Relaxed structures from a DFT study of one Pd atom on free-standing pristine monolayer 1H-MoS2

They can include metastable forms and reference structures, such as a clean host or a free molecule. Learned potentials proposed many of the starting structures, and made any amorphous part.

A slab (Mo27PdS54), relaxed in r2SCAN+rVV10:
82
Lattice="14.2758 8.2421 0 -14.2758 8.2421 0 0 0 17" pbc="T T F"
S -1.588 0.916 6.299
S -6.355 3.668 6.276
S -3.179 3.663 6.278
S -0.006 3.661 6.286
S 3.164 3.661 6.286
S 6.336 3.663 6.278
S -7.945 6.416 6.287
S -4.767 6.413 6.272
S -1.592 6.415 6.271
S 1.579 6.412 6.276
S 4.75 6.414 6.272
S 7.924 6.413 6.271
S 11.102 6.416 6.286
S -9.53 9.158 6.3
S -6.357 9.162 6.278
S -3.181 9.163 6.272
S -0.004 9.165 6.278
S 3.162 9.165 6.278
S 6.338 9.163 6.272
S 9.514 9.163 6.278
S -4.764 11.91 6.276
S -1.589 11.913 6.286
S 1.579 11.916 6.3
S 4.746 11.913 6.287
S -11.135 6.428 6.354
S -12.697 9.134 6.353
S 0.016 14.67 6.353
Mo -3.183 1.837 7.843
Mo -7.935 4.581 7.841
Mo -4.765 4.583 7.831
Mo -1.596 4.588 7.833
Mo 1.579 4.587 7.84
Mo 4.753 4.588 7.834
Mo 7.923 4.583 7.831
Mo -6.347 7.329 7.834
Mo -3.18 7.33 7.827
Mo -0.008 7.331 7.831
Mo 3.165 7.331 7.831
Mo 6.337 7.33 7.827
Mo 9.504 7.329 7.833
Mo -7.936 10.079 7.843
Mo -4.766 10.077 7.831
Mo -1.597 10.073 7.834
Mo 1.579 10.074 7.843
Mo 4.755 10.073 7.834
Mo 7.924 10.077 7.831
Mo -3.184 12.823 7.84
Mo -0.018 1.851 7.864
Mo 3.175 1.851 7.865
Mo -12.698 7.33 7.932
Mo -9.507 7.331 7.865
Mo 12.664 7.331 7.864
Mo -0.016 12.809 7.865
Mo 3.173 12.809 7.865
S -1.606 0.927 9.412
S -6.346 3.663 9.39
S -3.183 3.673 9.391
S -0.016 3.694 9.403
S 3.174 3.694 9.403
S 6.34 3.673 9.392
S -7.911 6.409 9.404
S -4.76 6.414 9.387
S -1.596 6.42 9.386
S 1.579 6.421 9.39
S 4.754 6.42 9.387
S 7.918 6.414 9.386
S 11.068 6.409 9.403
S -9.512 9.169 9.413
S -6.345 9.161 9.392
S -3.183 9.157 9.387
S -0.012 9.156 9.392
S 3.169 9.156 9.392
S 6.341 9.157 9.387
S 9.503 9.161 9.391
S -4.772 11.906 9.39
S -1.613 11.888 9.403
S 1.579 11.894 9.413
S 4.77 11.888 9.404
S 1.578 1.038 9.476
S -11.009 6.356 9.477
S -0.11 14.598 9.476
Pd -12.699 7.331 10.729

A slab (Mo27PdS54), relaxed in r2SCAN+rVV10:
82
Lattice="14.2758 8.2421 0 -14.2758 8.2421 0 0 0 17" pbc="T T F"
S -1.586 0.915 6.225
S 1.583 0.915 6.225
S -6.35 3.666 6.189
S -3.175 3.668 6.192
S -0.001 3.652 6.209
S 3.173 3.668 6.192
S 6.348 3.666 6.189
S -11.115 6.417 6.21
S -7.938 6.413 6.193
S -4.762 6.413 6.188
S -1.587 6.405 6.193
S 1.584 6.405 6.193
S 4.76 6.413 6.187
S 7.936 6.413 6.193
S 11.112 6.417 6.21
S -9.514 9.157 6.192
S -6.343 9.159 6.188
S -3.174 9.155 6.188
S -0.001 9.154 6.19
S 3.171 9.155 6.188
S 6.34 9.159 6.188
S 9.511 9.157 6.192
S -4.754 11.909 6.193
S -1.59 11.902 6.193
S 1.588 11.902 6.193
S 4.752 11.91 6.193
S -0.001 14.655 6.225
Mo -3.192 1.842 7.748
Mo 3.19 1.842 7.748
Mo -7.935 4.581 7.748
Mo -4.764 4.584 7.745
Mo 4.761 4.584 7.745
Mo 7.932 4.581 7.747
Mo -6.347 7.329 7.746
Mo -3.175 7.325 7.746
Mo -0.001 7.324 7.748
Mo 3.172 7.325 7.745
Mo 6.344 7.328 7.745
Mo -7.926 10.075 7.745
Mo -4.758 10.074 7.746
Mo -1.59 10.068 7.746
Mo 1.587 10.068 7.746
Mo 4.755 10.074 7.746
Mo 7.923 10.075 7.745
Mo -0.001 12.8 7.75
Mo -0.001 1.837 7.779
Mo -1.588 4.579 7.756
Mo 1.586 4.579 7.756
Mo -12.686 7.324 7.78
Mo -9.518 7.328 7.757
Mo 9.516 7.328 7.756
Mo 12.684 7.325 7.779
Mo -3.173 12.821 7.756
Mo 3.17 12.821 7.757
S -1.617 0.933 9.348
S 1.615 0.933 9.348
S -6.349 3.665 9.302
S -3.184 3.672 9.307
S -0.001 3.673 9.323
S 3.182 3.672 9.307
S 6.347 3.666 9.301
S -11.096 6.406 9.325
S -7.929 6.411 9.306
S -4.762 6.413 9.302
S -1.589 6.413 9.306
S 1.587 6.413 9.306
S 4.76 6.413 9.302
S 7.927 6.411 9.306
S 11.094 6.406 9.324
S -9.506 9.164 9.307
S -6.342 9.159 9.302
S -3.175 9.155 9.303
S -0.001 9.154 9.302
S 3.172 9.154 9.303
S 6.34 9.159 9.302
S 9.503 9.163 9.307
S -4.761 11.903 9.306
S -1.589 11.892 9.308
S 1.587 11.892 9.308
S 4.759 11.903 9.307
S -0.002 14.62 9.348
Pd -0.002 0.007 10.813

A slab (Mo27PdS54), relaxed in r2SCAN+rVV10:
82
Lattice="14.2758 8.2421 0 -14.2758 8.2421 0 0 0 17" pbc="T T F"
S 1.585 0.916 5.878
S -6.345 3.663 5.895
S -3.174 3.664 5.892
S -0.003 3.673 5.882
S 3.173 3.673 5.881
S 6.344 3.664 5.892
S -7.929 6.409 5.893
S -4.759 6.41 5.895
S -1.588 6.414 5.893
S 1.585 6.414 5.893
S 4.758 6.414 5.893
S 7.929 6.41 5.895
S 11.099 6.409 5.893
S -9.509 9.154 5.881
S -6.343 9.156 5.893
S -3.174 9.158 5.895
S -0.001 9.159 5.895
S 3.171 9.159 5.895
S 6.344 9.158 5.895
S 9.513 9.157 5.893
S 12.679 9.154 5.882
S -4.761 11.905 5.895
S -1.59 11.903 5.893
S 1.585 11.905 5.892
S 4.76 11.903 5.893
S -0.009 14.646 5.881
S 3.179 14.646 5.881
Mo -0.007 1.835 7.428
Mo 3.177 1.835 7.427
Mo -1.586 4.581 7.447
Mo 1.585 4.578 7.445
Mo 4.756 4.581 7.446
Mo -9.519 7.327 7.444
Mo 12.689 7.327 7.445
Mo -7.932 10.072 7.446
Mo 11.101 10.072 7.447
Mo -0.003 12.822 7.446
Mo 3.173 12.822 7.446
Mo 1.585 15.562 7.427
Mo -7.931 4.579 7.45
Mo -4.759 4.579 7.451
Mo 7.929 4.579 7.45
Mo -6.345 7.326 7.45
Mo -3.174 7.327 7.452
Mo -0.001 7.327 7.45
Mo 3.171 7.327 7.45
Mo 6.343 7.327 7.452
Mo 9.515 7.326 7.45
Mo -4.76 10.074 7.452
Mo -1.588 10.074 7.452
Mo 1.585 10.075 7.45
Mo 4.757 10.074 7.452
Mo 7.93 10.074 7.452
Mo -3.175 12.821 7.45
S -1.579 0.919 8.997
S 1.585 0.916 8.986
S -6.345 3.664 9.008
S -3.17 3.661 9.004
S 0 3.654 8.997
S 3.17 3.654 8.997
S 6.34 3.661 9.003
S -11.112 6.417 8.997
S -7.936 6.413 9.005
S -4.76 6.41 9.008
S -1.586 6.41 9.006
S 1.585 6.407 9.005
S 4.756 6.409 9.006
S 7.93 6.41 9.008
S 11.105 6.412 9.005
S -9.527 9.162 8.997
S -6.348 9.158 9.006
S -3.174 9.158 9.008
S -0.001 9.159 9.008
S 3.17 9.159 9.008
S 6.343 9.158 9.008
S 9.518 9.157 9.006
S -4.761 11.906 9.008
S -1.587 11.907 9.006
S 1.585 11.909 9.003
S 4.757 11.907 9.006
S 0.006 14.658 8.997
Pd -12.677 9.15 11.122

A slab (Mo27PdS54), relaxed in r2SCAN+rVV10:
82
Lattice="14.2758 8.2421 0 -14.2758 8.2421 0 0 0 17" pbc="T T F"
S -3.082 14.074 6.272
S -1.651 1.226 7.129
S -3.166 9.148 7.242
S 9.566 9.125 7.168
S -6.368 9.153 7.246
S -4.835 11.844 7.175
S -1.424 11.832 7.217
S 3.155 3.628 7.305
S -6.342 3.681 7.259
S 0.008 3.676 7.307
S 6.309 3.66 7.264
S -3.203 3.76 7.267
S -11.052 6.393 7.333
S -7.91 6.418 7.271
S -4.754 6.437 7.261
S -1.574 6.418 7.276
S 1.584 6.393 7.289
S 4.727 6.388 7.28
S 7.867 6.443 7.279
S 0.035 9.13 7.272
S 3.191 9.13 7.274
S 6.33 9.139 7.281
S -9.538 9.157 7.297
S 1.659 11.881 7.307
S 4.783 11.894 7.278
S -12.711 9.091 7.402
S 0.07 14.636 7.488
Mo 11.48 7.483 7.672
Mo -3.137 12.769 8.566
Mo -3.252 1.965 8.823
Mo -7.911 4.584 8.824
Mo -4.773 4.625 8.832
Mo -1.595 4.609 8.846
Mo 4.742 4.568 8.844
Mo 7.921 4.592 8.781
Mo -6.328 7.346 8.821
Mo -3.167 7.341 8.82
Mo 0.004 7.322 8.84
Mo 3.167 7.306 8.843
Mo 1.629 10.037 8.839
Mo -7.93 10.074 8.824
Mo -4.769 10.071 8.78
Mo -1.572 10.06 8.799
Mo 4.77 10.061 8.833
Mo 7.926 10.095 8.812
Mo -0.043 1.875 8.891
Mo 1.587 4.577 8.859
Mo -9.457 7.324 8.856
Mo 6.286 7.307 8.855
Mo 9.273 7.467 8.905
Mo -11.099 10.062 8.888
Mo 0.097 12.716 8.909
Mo 3.246 12.79 8.875
Mo 1.734 15.472 8.996
Pd -0.922 15.696 9.337
S 11.196 6.516 9.842
S -4.681 11.964 10.249
S -1.624 11.928 10.304
S -6.353 3.669 10.379
S -3.204 3.742 10.412
S -0.003 3.704 10.422
S 3.175 3.659 10.423
S -7.869 6.41 10.395
S -1.592 6.438 10.397
S 1.579 6.412 10.408
S 4.723 6.386 10.415
S -4.752 6.45 10.388
S 3.197 9.131 10.4
S -9.481 9.163 10.414
S -6.325 9.185 10.371
S -3.181 9.183 10.356
S -0.003 9.159 10.383
S 6.347 9.162 10.384
S 9.456 9.254 10.431
S 1.683 11.806 10.436
S -7.906 11.905 10.366
S 4.822 11.874 10.407
S -1.652 1.115 10.463
S -10.917 6.355 10.473
S 7.847 6.354 10.451
S -12.676 9.161 10.466
S 0.422 14.393 10.728

A slab (Mo27PdS54), relaxed in r2SCAN+rVV10:
82
Lattice="14.2758 8.2421 0 -14.2758 8.2421 0 0 0 17" pbc="T T F"
S -6.341 3.664 6.276
S -3.167 3.66 6.3
S 3.165 3.66 6.3
S 6.339 3.664 6.276
S -11.11 6.415 6.286
S -7.934 6.412 6.274
S -4.758 6.406 6.276
S -1.586 6.404 6.286
S 1.584 6.404 6.286
S 4.756 6.406 6.276
S 7.932 6.412 6.274
S 11.108 6.416 6.286
S -9.525 9.16 6.285
S -6.347 9.157 6.27
S -3.172 9.158 6.27
S -0.001 9.155 6.274
S 3.169 9.158 6.27
S 6.345 9.157 6.27
S 9.523 9.16 6.286
S -4.76 11.907 6.27
S -1.584 11.909 6.277
S 1.582 11.909 6.277
S 4.758 11.907 6.27
S -0.001 14.66 6.3
S -1.563 0.93 6.354
S 1.561 0.93 6.354
S -0.001 3.636 6.355
Mo -7.932 4.578 7.828
Mo -4.762 4.581 7.842
Mo 4.76 4.58 7.842
Mo 7.93 4.578 7.829
Mo -9.514 7.324 7.839
Mo -6.345 7.326 7.828
Mo -3.175 7.332 7.832
Mo -0.001 7.331 7.839
Mo 3.173 7.332 7.832
Mo 6.343 7.326 7.829
Mo 9.512 7.324 7.839
Mo -7.927 10.073 7.832
Mo -4.76 10.074 7.824
Mo -1.588 10.075 7.829
Mo 1.586 10.075 7.829
Mo 4.758 10.074 7.824
Mo 7.924 10.073 7.832
Mo -3.177 12.817 7.832
Mo -0.001 12.818 7.843
Mo 3.175 12.817 7.832
Mo -0.001 1.832 7.933
Mo -1.597 4.594 7.865
Mo 1.595 4.594 7.865
Mo -11.086 10.074 7.865
Mo 11.084 10.075 7.865
Mo -1.595 15.553 7.866
Mo 1.593 15.553 7.866
S -3.187 3.671 9.413
S 3.184 3.671 9.413
S -7.926 6.407 9.388
S -4.763 6.417 9.39
S -1.596 6.438 9.403
S 1.594 6.438 9.403
S 4.761 6.417 9.39
S 7.923 6.407 9.388
S -9.49 9.152 9.402
S -6.339 9.158 9.384
S -3.176 9.164 9.385
S -0.001 9.166 9.388
S 3.174 9.164 9.384
S 6.337 9.158 9.384
S 9.488 9.152 9.403
S -7.925 11.905 9.39
S -4.763 11.9 9.384
S -1.591 11.899 9.39
S 1.589 11.899 9.39
S 4.761 11.9 9.384
S 7.922 11.905 9.39
S -3.193 14.631 9.403
S -0.001 14.638 9.413
S 3.191 14.631 9.403
S -0.001 3.781 9.479
S -12.588 9.1 9.478
S 12.586 9.1 9.478
Pd 0 1.832 10.73
